Relaxed structures: Fm-3m NdSe(100) on P42/mnm NiF2(100)

3 cells of NdSe(100) on 4 of NiF2(100), with [001] along [001]; the film is strained by +3.4% and +2.7% in the plane and −0.7% along its normal. The learned potential PET-MAD placed the film on the substrate, for up to three pairs of terminations. DFT then relaxed up to 6 Å on each side of the interface, with the rest of the substrate held and the rest of the film rigid, and the same atoms of each slab alone.

The interface (64 F, 12 Nd, 32 Ni and 12 Se atoms), relaxed in r2SCAN+rVV10:
120
Lattice="-6.1155 0 0 -3.0578 -9.2369 0 0 0 43.2" pbc="T T F"
F -6.116 -7.576 6.642
F -3.059 -7.576 6.642
F -6.116 -2.957 6.642
F -3.059 -2.957 6.642
Ni -7.645 -6.989 7.618
Ni -4.587 -6.989 7.618
Ni -4.587 -2.37 7.618
Ni -1.53 -2.37 7.618
F -6.116 -5.92 8.469
F -3.059 -5.92 8.469
F -6.116 -1.302 8.469
F -3.059 -1.302 8.469
F -7.646 -8.293 9.059
F -4.588 -8.293 9.059
F -4.588 -3.675 9.059
F -1.53 -3.675 9.059
Ni -6.117 -9.235 9.94
Ni -3.059 -9.235 9.94
Ni -6.117 -4.617 9.94
Ni -3.059 -4.617 9.94
F -7.645 -5.542 10.825
F -4.587 -5.542 10.825
F -4.588 -0.923 10.825
F -1.53 -0.923 10.825
F -6.115 -7.843 11.334
F -3.057 -7.843 11.334
F -6.115 -3.224 11.334
F -3.058 -3.224 11.334
Ni -7.644 -6.928 12.227
Ni -4.587 -6.928 12.227
Ni -4.587 -2.309 12.227
Ni -1.529 -2.309 12.227
F -6.115 -6.017 13.138
F -3.058 -6.017 13.138
F -6.115 -1.398 13.138
F -3.058 -1.398 13.138
F -7.644 -8.326 13.625
F -4.587 -8.326 13.625
F -4.587 -3.707 13.625
F -1.529 -3.707 13.625
Ni -6.115 -4.618 14.536
Ni -3.058 -4.618 14.536
Ni -3.058 0 14.536
Ni 0 0 14.536
F -7.644 -5.529 15.447
F -4.587 -5.529 15.447
F -4.587 -0.911 15.447
F -1.529 -0.911 15.447
F -6.115 -7.839 15.935
F -3.058 -7.839 15.935
F -6.115 -3.22 15.935
F -3.058 -3.22 15.935
Ni -7.644 -6.928 16.846
Ni -4.587 -6.928 16.846
Ni -4.587 -2.309 16.846
Ni -1.529 -2.309 16.846
F -6.115 -6.017 17.757
F -3.058 -6.017 17.757
F -6.115 -1.398 17.757
F -3.058 -1.398 17.757
F -7.644 -8.326 18.244
F -4.587 -8.326 18.244
F -4.587 -3.707 18.244
F -1.529 -3.707 18.244
Ni -6.115 -4.618 19.155
Ni -3.058 -4.618 19.155
Ni -3.058 0 19.155
Ni 0 0 19.155
F -4.587 -0.873 20.04
F -1.528 -0.878 20.044
F -7.644 -5.558 20.117
F -4.586 -5.558 20.109
F -6.123 -3.171 20.469
F -3.054 -3.167 20.464
F -6.124 -7.888 20.643
F -3.05 -7.887 20.64
Ni -4.588 -2.269 21.385
Ni -1.531 -2.272 21.399
Ni -7.646 -6.979 21.571
Ni -4.587 -6.982 21.556
F -6.115 -1.429 22.34
F -3.061 -1.427 22.34
F -6.11 -6.108 22.508
F -3.065 -6.105 22.504
F -4.587 -3.765 22.625
F -1.535 -3.747 22.705
F -4.588 -8.294 23.099
F -7.644 -8.313 23.159
Ni -6.111 -4.45 23.655
Ni -3.071 -4.452 23.667
Ni -6.105 -0.075 23.933
Ni -3.067 -0.075 23.928
F -4.583 -1.429 24.737
F -7.642 -5.286 24.755
F -1.532 -1.031 24.764
F -4.599 -4.362 24.959
Nd -4.559 -2.798 26.657
Nd -4.558 -9.119 26.771
Nd -7.608 -6.192 26.842
Se -1.501 -3.037 27.087
Se -7.613 -9.102 27.197
Se -4.55 -6.156 27.155
Se -4.555 -2.994 29.85
Se -4.553 -9.171 29.91
Se -7.608 -6.069 29.907
Nd -1.498 -2.994 30.035
Nd -7.609 -9.14 30.078
Nd -4.552 -6.1 30.056
Se -7.612 -9.164 32.939
Se -4.554 -6.085 32.939
Se -1.496 -3.006 32.939
Nd -4.552 -9.162 32.971
Nd -7.61 -6.083 32.971
Nd -4.552 -3.004 32.971
Nd -7.614 -9.163 35.829
Nd -4.557 -6.084 35.829
Nd -1.499 -3.005 35.829
Se -4.555 -9.163 36.112
Se -7.613 -6.084 36.112
Se -4.555 -3.005 36.112

The strained slab of Fm-3m NdSe(100) alone (12 Nd and 12 Se atoms), relaxed in r2SCAN+rVV10:
24
Lattice="-6.1155 0 0 -3.0578 -9.2369 0 0 0 22.4" pbc="T T F"
Se -4.583 -6.295 6.641
Se -1.525 -3.216 6.641
Se -4.583 -0.137 6.641
Nd -7.64 -6.295 6.971
Nd -4.583 -3.216 6.971
Nd -1.525 -0.137 6.971
Nd -4.582 -6.296 9.689
Nd -1.524 -3.217 9.689
Nd -4.582 -0.138 9.689
Se -7.639 -6.296 9.799
Se -4.581 -3.217 9.799
Se -1.524 -0.138 9.799
Nd -7.638 -6.296 12.724
Se -4.582 -6.298 12.692
Nd -4.58 -3.217 12.724
Se -1.524 -3.219 12.692
Se -4.582 -0.14 12.692
Nd -1.522 -0.138 12.724
Nd -4.585 -6.296 15.581
Nd -1.527 -3.217 15.581
Nd -4.585 -0.139 15.581
Se -7.641 -6.296 15.865
Se -4.583 -3.217 15.865
Se -1.525 -0.138 15.865
